Relaxed point defects in Nd3Si6N11 (P4bm)

Each is one defect in a periodic cell, named by the atoms that it adds and removes. Nearby atoms may have rearranged, and its site needn't be the most stable one. Unless it was free, the lattice is the bulk crystal's, which may come from another functional.

B in place of one Si atom (BN44Nd12Si23, charge -1), loosely relaxed in r2SCAN:
80
Lattice="0 0 9.7168 10.0827 0 0 0 10.0827 0" pbc="T T T"
Nd 6.897 1.854 0.087
Nd 1.858 3.338 0.104
Nd 8.382 6.898 0.104
Nd 3.118 8.16 0.105
Si 3.854 1.176 0.246
B 1.186 6.227 0.235
Si 6.22 8.893 0.246
Si 8.97 3.928 0.254
N 5.043 0 0.402
N 0.076 5.117 0.353
N 2.307 0.791 0.917
N 9.344 2.357 0.928
N 4.293 2.722 0.914
N 7.399 4.302 0.928
N 2.602 5.801 0.882
N 5.833 7.346 0.918
N 0.76 7.645 0.883
N 7.765 9.333 0.914
Si 2.102 0.79 2.622
Si 9.295 2.113 2.635
Si 4.243 2.926 2.623
Si 7.156 4.253 2.635
Si 2.879 5.817 2.583
Si 5.831 7.141 2.623
Si 0.777 7.923 2.583
Si 7.967 9.285 2.624
N 4.216 6.826 3.132
N 1.787 9.259 3.133
N 8.277 0.802 3.171
N 0.801 1.794 3.199
N 5.843 3.236 3.169
N 3.214 4.225 3.157
N 6.837 5.841 3.199
N 9.267 8.256 3.156
N 3.49 1.539 3.434
N 8.533 3.491 3.443
N 6.58 8.53 3.434
N 1.536 6.579 3.45
Nd 5.019 5.041 4.845
Nd 0.002 10.058 4.845
Nd 6.875 1.835 4.926
Nd 1.828 3.203 4.938
Nd 8.247 6.868 4.938
Nd 3.19 8.233 4.895
Si 3.855 1.178 5.116
Si 8.895 3.853 5.123
Si 1.179 6.221 5.133
Si 6.219 8.895 5.116
N 5.041 -0.001 5.246
N 10.077 5.035 5.262
N 2.313 0.758 5.78
N 9.313 2.309 5.782
N 4.275 2.722 5.779
N 7.352 4.271 5.781
N 2.718 5.813 5.807
N 5.799 7.353 5.78
N 0.771 7.759 5.808
N 7.764 9.316 5.778
Si 2.11 0.798 7.504
Si 9.297 2.115 7.503
Si 4.252 2.93 7.5
Si 7.158 4.254 7.502
Si 2.905 5.844 7.54
Si 5.839 7.149 7.504
Si 0.803 7.948 7.541
Si 7.971 9.293 7.5
N 8.278 0.811 8.038
N 0.814 1.826 8.034
N 5.853 3.237 8.038
N 3.246 4.236 8.033
N 6.869 5.854 8.035
N 4.242 6.84 8.049
N 9.277 8.288 8.033
N 1.801 9.284 8.05
N 3.515 1.533 8.275
N 8.545 3.502 8.298
N 6.574 8.554 8.275
N 1.536 6.577 8.382
Nd 0.018 0.009 9.708
Nd 5.049 5.057 9.708

B in place of one Si atom (BN44Nd12Si23, charge +1), loosely relaxed in r2SCAN:
80
Lattice="0 0 9.7168 10.0827 0 0 0 10.0827 0" pbc="T T T"
Nd 6.883 1.843 0.064
Nd 1.799 3.208 0.089
B 1.068 6.117 0.056
Nd 8.242 6.842 0.091
Si 3.861 1.185 0.24
Si 8.938 3.9 0.212
Si 6.224 8.905 0.241
N 0.044 5.089 0.29
N 5.056 0.017 0.38
N 2.318 0.763 0.916
N 9.348 2.354 0.902
N 4.291 2.725 0.887
N 7.391 4.307 0.902
N 5.8 7.362 0.918
N 7.764 9.337 0.887
N 2.326 6.271 1.044
N 1.233 7.357 1.042
Si 2.12 0.785 2.63
Si 9.296 2.116 2.618
Si 4.247 2.943 2.589
Si 7.156 4.256 2.618
Si 5.825 7.163 2.632
Si 7.983 9.29 2.588
Si 2.876 5.913 2.709
Si 0.871 7.916 2.706
N 3.19 4.272 2.998
N 9.313 8.231 2.99
N 8.293 0.795 3.154
N 0.805 1.791 3.161
N 5.836 3.252 3.153
N 6.832 5.848 3.161
N 4.223 6.872 3.189
N 1.83 9.264 3.184
N 3.492 1.577 3.429
N 8.538 3.498 3.426
N 6.619 8.535 3.43
N 1.545 6.587 3.581
Nd 5.033 5.045 4.844
Nd 0.002 10.075 4.843
Nd 6.868 1.828 4.881
Nd 1.817 3.211 4.873
Nd 8.252 6.86 4.872
Nd 3.201 8.243 5.02
Si 3.855 1.197 5.114
Si 8.886 3.846 5.121
Si 6.238 8.898 5.115
N 5.053 0.013 5.246
Si 1.163 6.205 5.23
N 10.062 5.022 5.292
N 2.308 0.755 5.769
N 9.309 2.295 5.762
N 4.222 2.759 5.785
N 7.334 4.269 5.763
N 2.714 5.771 5.84
N 5.796 7.351 5.77
N 0.726 7.756 5.84
N 7.8 9.264 5.785
Si 2.096 0.793 7.486
Si 9.276 2.102 7.479
Si 4.218 2.942 7.512
Si 7.141 4.237 7.48
Si 5.832 7.14 7.486
Si 7.982 9.261 7.513
Si 2.9 5.813 7.554
Si 0.769 7.944 7.554
N 8.283 0.789 8.03
N 0.791 1.807 8.045
N 5.828 3.243 8.03
N 6.845 5.834 8.046
N 4.236 6.821 8.036
N 1.776 9.281 8.037
N 3.226 4.241 8.14
N 9.28 8.269 8.142
N 3.483 1.533 8.278
N 8.522 3.483 8.268
N 1.5 6.544 8.347
N 6.573 8.526 8.279
Nd 10.073 0.049 9.701
Nd 5.085 5.035 9.702
Nd 3.226 8.27 9.705

B in place of one Si atom (BN44Nd12Si23, charge +3), loosely relaxed in r2SCAN:
80
Lattice="0 0 9.7168 10.0827 0 0 0 10.0827 0" pbc="T T T"
Si 4.142 1.268 0.047
Nd 8.246 6.854 0.046
Nd 3.291 8.117 0.03
Nd 10.049 10.06 0
Nd 1.785 3.281 0.051
Si 8.875 3.899 0.208
Si 6.251 8.869 0.238
Si 1.187 6.234 0.264
N 10.063 5.067 0.382
N 5.029 10.052 0.411
N 9.273 2.342 0.858
N 7.327 4.268 0.875
N 2.715 5.738 0.922
N 5.793 7.355 0.899
N 0.844 7.796 0.912
N 7.773 9.333 0.901
N 4.003 2.628 0.975
N 1.434 1.306 2.114
Si 9.118 2.19 2.546
Si 7.096 4.257 2.589
Si 2.913 5.786 2.647
Si 5.839 7.142 2.618
Si 0.888 8.027 2.612
Si 8.011 9.295 2.619
Si 4.145 2.874 2.691
B 2.491 0.564 2.901
N 0.75 1.918 3.008
N 5.775 3.23 3.099
N 6.865 5.852 3.141
N 2.032 9.317 3.09
N 8.323 0.821 3.156
N 3.12 4.166 3.224
N 4.252 6.777 3.159
N 9.382 8.375 3.166
N 8.485 3.529 3.407
N 1.574 6.636 3.435
N 6.624 8.535 3.411
N 3.52 1.41 3.475
Nd 5.06 5.028 4.827
Nd 6.857 1.831 4.906
Nd 8.266 6.859 4.863
Nd 0.02 10.057 4.892
Nd 3.303 8.178 4.957
Nd 1.85 3.259 5.136
Si 8.897 3.864 5.094
Si 1.186 6.248 5.104
Si 6.268 8.886 5.108
Si 3.872 1.12 5.172
N 10.079 5.057 5.227
N 5.084 10.057 5.307
N 9.386 2.324 5.737
N 2.31 0.725 5.803
N 4.284 2.694 5.766
N 7.341 4.225 5.761
N 2.716 5.763 5.768
N 5.835 7.337 5.753
N 0.834 7.802 5.798
N 7.823 9.291 5.753
Si 2.094 0.76 7.502
Si 9.329 2.114 7.459
Si 4.256 2.95 7.458
Si 7.146 4.232 7.474
Si 2.93 5.814 7.476
Si 5.861 7.128 7.467
Si 0.823 7.971 7.523
Si 8.005 9.258 7.47
N 8.335 0.784 7.99
N 3.21 4.206 8.007
N 6.854 5.825 8.027
N 4.256 6.809 8.001
N 9.299 8.258 8.045
N 0.833 1.814 8.051
N 5.833 3.21 8.056
N 1.816 9.291 8.144
N 3.504 1.518 8.246
N 8.539 3.483 8.254
N 1.574 6.579 8.3
N 6.595 8.537 8.27
Nd 7.024 1.795 9.699
Nd 5.055 5.023 9.703

B in place of one Si atom (BN44Nd12Si23, atomic moments summing to 0.7 μB), loosely relaxed in r2SCAN:
80
Lattice="0 0 9.7168 10.0827 0 0 0 10.0827 0" pbc="T T T"
Nd 5.062 5.06 0.007
Nd 6.884 1.834 0.127
Nd 1.888 3.285 0.064
Nd 8.335 6.929 0.063
Si 3.858 1.173 0.248
Si 8.941 3.894 0.241
B 1.223 6.258 0.238
Nd 3.151 8.192 0.16
Si 6.221 8.897 0.247
N 0.089 5.128 0.255
N 5.043 10.079 0.405
N 2.314 0.788 0.919
N 9.375 2.377 0.934
N 4.3 2.718 0.91
N 7.424 4.328 0.933
N 2.601 5.786 0.884
N 5.834 7.352 0.916
N 0.757 7.637 0.885
N 7.766 9.336 0.91
Si 2.11 0.787 2.628
Si 9.308 2.121 2.644
Si 4.252 2.924 2.624
Si 7.168 4.261 2.643
Si 2.884 5.816 2.59
Si 5.835 7.146 2.626
Si 0.782 7.921 2.59
Si 7.972 9.288 2.624
N 4.216 6.832 3.122
N 1.797 9.251 3.125
N 8.28 0.811 3.155
N 0.811 1.793 3.2
N 5.857 3.235 3.154
N 3.223 4.224 3.152
N 6.84 5.846 3.199
N 9.273 8.26 3.151
N 3.5 1.537 3.431
N 8.551 3.505 3.442
N 1.53 6.565 3.445
N 6.584 8.536 3.43
Nd 5.028 5.042 4.838
Nd 0.009 10.065 4.839
Nd 6.882 1.832 4.923
Nd 1.836 3.195 4.941
Nd 8.246 6.875 4.937
Nd 3.2 8.24 4.896
Si 3.863 1.175 5.113
Si 8.903 3.856 5.128
Si 1.184 6.22 5.134
Si 6.224 8.9 5.112
N 5.05 0.002 5.246
N 0 5.037 5.28
N 2.326 0.744 5.782
N 9.32 2.311 5.782
N 4.291 2.718 5.776
N 7.356 4.274 5.781
N 2.725 5.809 5.804
N 5.791 7.362 5.779
N 0.776 7.761 5.806
N 7.767 9.326 5.777
Si 2.125 0.776 7.502
Si 9.31 2.109 7.496
Si 4.277 2.92 7.494
Si 7.157 4.264 7.495
Si 2.923 5.833 7.528
Si 5.824 7.162 7.499
Si 0.799 7.959 7.53
Si 7.969 9.314 7.495
N 0.822 1.801 8.031
N 3.276 4.234 8.029
N 6.847 5.858 8.031
N 9.281 8.31 8.029
N 8.27 0.832 8.054
N 5.876 3.229 8.054
N 4.227 6.851 8.068
N 1.822 9.26 8.068
N 3.515 1.539 8.282
N 8.581 3.535 8.285
N 6.586 8.551 8.281
N 1.515 6.549 8.367
Nd 0.028 0.015 9.715

B in place of one Si atom (BN44Nd12Si23, charge +2, atomic moments summing to 0.7 μB), loosely relaxed in r2SCAN:
80
Lattice="0 0 9.7168 10.0827 0 0 0 10.0827 0" pbc="T T T"
Nd 5.043 5.016 0.001
Nd 8.243 6.831 0.028
Nd 6.894 1.805 0.07
Nd 1.79 3.211 0.085
Si 1.178 6.194 0.224
Si 8.893 3.836 0.274
Si 6.239 8.864 0.28
Si 3.872 1.105 0.378
N 0.004 5.015 0.405
N 5.042 10.033 0.495
N 0.728 7.743 0.818
N 9.359 2.302 0.928
N 7.341 4.231 0.927
N 2.733 5.843 0.918
N 5.84 7.312 0.914
N 7.787 9.305 0.91
N 4.087 2.672 0.997
N 2.264 0.463 1.33
N 1.999 9.627 2.449
Si 0.822 8.029 2.472
Si 9.311 2.105 2.643
Si 7.138 4.23 2.641
Si 2.979 5.92 2.635
Si 5.892 7.141 2.635
Si 8.017 9.339 2.62
Si 4.153 2.973 2.693
B 2.085 1.105 2.828
N 8.259 0.842 3.184
N 0.831 1.786 3.219
N 5.782 3.258 3.176
N 3.19 4.32 3.215
N 6.892 5.839 3.188
N 4.289 6.908 3.2
N 9.436 8.468 3.167
N 8.524 3.477 3.433
N 1.652 6.83 3.421
N 6.692 8.512 3.422
N 3.353 1.626 3.493
Nd 10.053 0.072 4.932
Nd 6.858 1.861 4.918
Nd 5.058 5.044 4.865
Nd 8.265 6.893 4.925
Nd 1.836 3.241 5.015
Si 3.822 1.164 5.112
Si 8.906 3.884 5.094
N 10.08 5.107 5.128
Si 1.187 6.296 5.065
Nd 3.346 8.199 5.114
Si 6.257 8.926 5.074
N 5.043 0.001 5.152
N 2.322 0.666 5.811
N 9.362 2.362 5.797
N 4.248 2.674 5.84
N 7.365 4.275 5.789
N 2.704 5.789 5.752
N 5.8 7.396 5.769
N 0.798 7.819 5.775
N 7.773 9.349 5.772
Si 2.094 0.74 7.528
Si 9.291 2.12 7.508
Si 7.137 4.227 7.503
Si 2.901 5.781 7.467
Si 5.835 7.143 7.483
Si 0.776 7.954 7.497
Si 7.949 9.288 7.489
Si 4.222 2.879 7.553
N 8.276 0.802 8.03
N 3.191 4.192 8.046
N 6.823 5.83 8.027
N 4.22 6.809 7.971
N 9.247 8.256 8.003
N 0.802 1.776 8.059
N 5.823 3.213 8.077
N 1.782 9.243 8.091
N 8.526 3.488 8.309
N 1.526 6.541 8.258
N 6.554 8.544 8.293
N 3.44 1.472 8.42
Nd 3.247 8.165 9.699
Nd 10.034 10.053 9.697
